Relaxed surfaces of PtHg (C2/m)

Miller indices refer to the conventional cell with roughly a = 13.0 Å, b = 4.5 Å, c = 5.5 Å, beta = 101.0°. A slab's termination, or an adsorbate's site, needn't be the most stable one. Unless it was free, the lattice is the bulk crystal's, which may come from another functional.

A (100) slab (24 Hg and 24 Pt atoms), relaxed in r2SCAN with the first 26 atoms held:
48
Lattice="5.5732 0 0 0 9.1567 0 0 0 32.6593" pbc="T T F"
Hg 5.356 0 11.676
Hg 5.356 4.578 11.676
Hg 2.449 2.289 13.248
Hg 2.449 6.867 13.248
Pt 5.247 2.289 13.274
Pt 5.247 6.867 13.274
Pt 0.958 0 14.49
Hg 3.756 0 14.517
Pt 0.958 4.578 14.49
Hg 3.756 4.578 14.517
Hg 0.849 2.289 16.088
Hg 0.849 6.867 16.088
Pt 2.279 0 16.951
Pt 5.066 0 16.951
Pt 2.279 4.578 16.951
Pt 5.066 4.578 16.951
Hg 3.709 2.289 17.814
Hg 3.709 6.867 17.814
Hg 0.802 0 19.385
Pt 3.6 0 19.412
Hg 0.802 4.578 19.385
Pt 3.6 4.578 19.412
Pt 4.885 2.289 20.628
Pt 4.885 6.867 20.628
Hg 2.109 2.289 20.654
Hg 2.109 6.867 20.654
Hg 3.806 0.001 6.998
Pt 1.059 0.001 7.416
Hg 5.254 2.203 8.325
Hg 5.253 6.956 8.325
Pt 2.47 2.026 8.484
Pt 2.47 7.131 8.482
Hg 2.61 4.579 9.546
Hg 2.545 0 10.403
Pt 1.121 2.358 10.791
Pt 3.926 2.372 10.807
Pt 1.121 6.798 10.79
Pt 3.926 6.784 10.806
Hg 4.735 0.01 22.265
Hg 4.735 4.568 22.265
Pt 0.611 2.29 23.035
Pt 0.606 6.867 23.049
Pt 3.406 2.289 23.108
Pt 3.422 6.868 23.11
Hg 1.995 0.138 24.037
Hg 1.994 4.442 24.036
Pt 1.964 6.868 25.312
Hg 4.782 6.87 25.645

A (100) slab (36 Hg and 36 Pt atoms), relaxed in r2SCAN:
72
Lattice="5.5732 0 0 0 13.735 0 0 0 33.902" pbc="T T F"
Hg 3.893 0 7.155
Pt 1.167 0 7.622
Hg 5.341 2.253 8.374
Hg 5.341 11.482 8.374
Pt 2.563 2.113 8.57
Pt 2.563 11.622 8.57
Hg 2.647 4.67 9.775
Hg 2.647 9.065 9.775
Hg 2.594 0 10.441
Pt 1.207 6.867 10.641
Pt 3.991 6.867 10.806
Pt 1.182 2.366 10.852
Pt 4.008 2.385 10.871
Pt 1.182 11.369 10.852
Pt 4.008 11.35 10.871
Hg 5.396 0 11.748
Hg 5.464 4.65 11.65
Hg 5.464 9.085 11.65
Hg 2.389 6.867 13.126
Hg 2.515 2.346 13.292
Pt 5.318 2.322 13.308
Pt 5.215 6.867 13.309
Hg 2.515 11.389 13.292
Pt 5.318 11.413 13.308
Pt 0.985 0 14.498
Hg 3.773 0 14.511
Pt 0.961 4.579 14.489
Hg 3.756 4.679 14.519
Hg 3.756 9.056 14.519
Pt 0.961 9.156 14.489
Hg 0.852 2.293 16.111
Hg 0.855 6.867 16.078
Hg 0.852 11.442 16.111
Pt 2.279 0 16.951
Pt 5.066 0 16.951
Pt 2.279 4.583 16.951
Pt 5.066 4.584 16.951
Pt 2.279 9.152 16.951
Pt 5.066 9.151 16.951
Hg 3.707 2.293 17.791
Hg 3.703 6.867 17.824
Hg 3.707 11.442 17.791
Hg 0.786 0 19.391
Pt 3.573 0 19.404
Pt 3.597 4.579 19.413
Hg 0.802 4.679 19.383
Hg 0.802 9.056 19.383
Pt 3.597 9.156 19.413
Hg 2.043 2.346 20.61
Pt 4.814 2.322 20.594
Pt 4.917 6.867 20.593
Hg 2.043 11.389 20.61
Pt 4.814 11.413 20.594
Hg 2.169 6.867 20.776
Hg 4.735 0 22.154
Hg 4.668 4.65 22.252
Hg 4.668 9.085 22.252
Pt 0.55 2.385 23.031
Pt 3.376 2.366 23.05
Pt 0.55 11.35 23.031
Pt 3.376 11.369 23.05
Pt 0.567 6.867 23.096
Pt 3.351 6.867 23.261
Hg 1.965 0 23.461
Hg 1.911 4.67 24.127
Hg 1.911 9.065 24.127
Pt 1.996 2.113 25.332
Pt 1.996 11.622 25.332
Hg 4.791 2.253 25.528
Hg 4.791 11.482 25.528
Pt 3.392 0 26.28
Hg 0.666 0 26.747
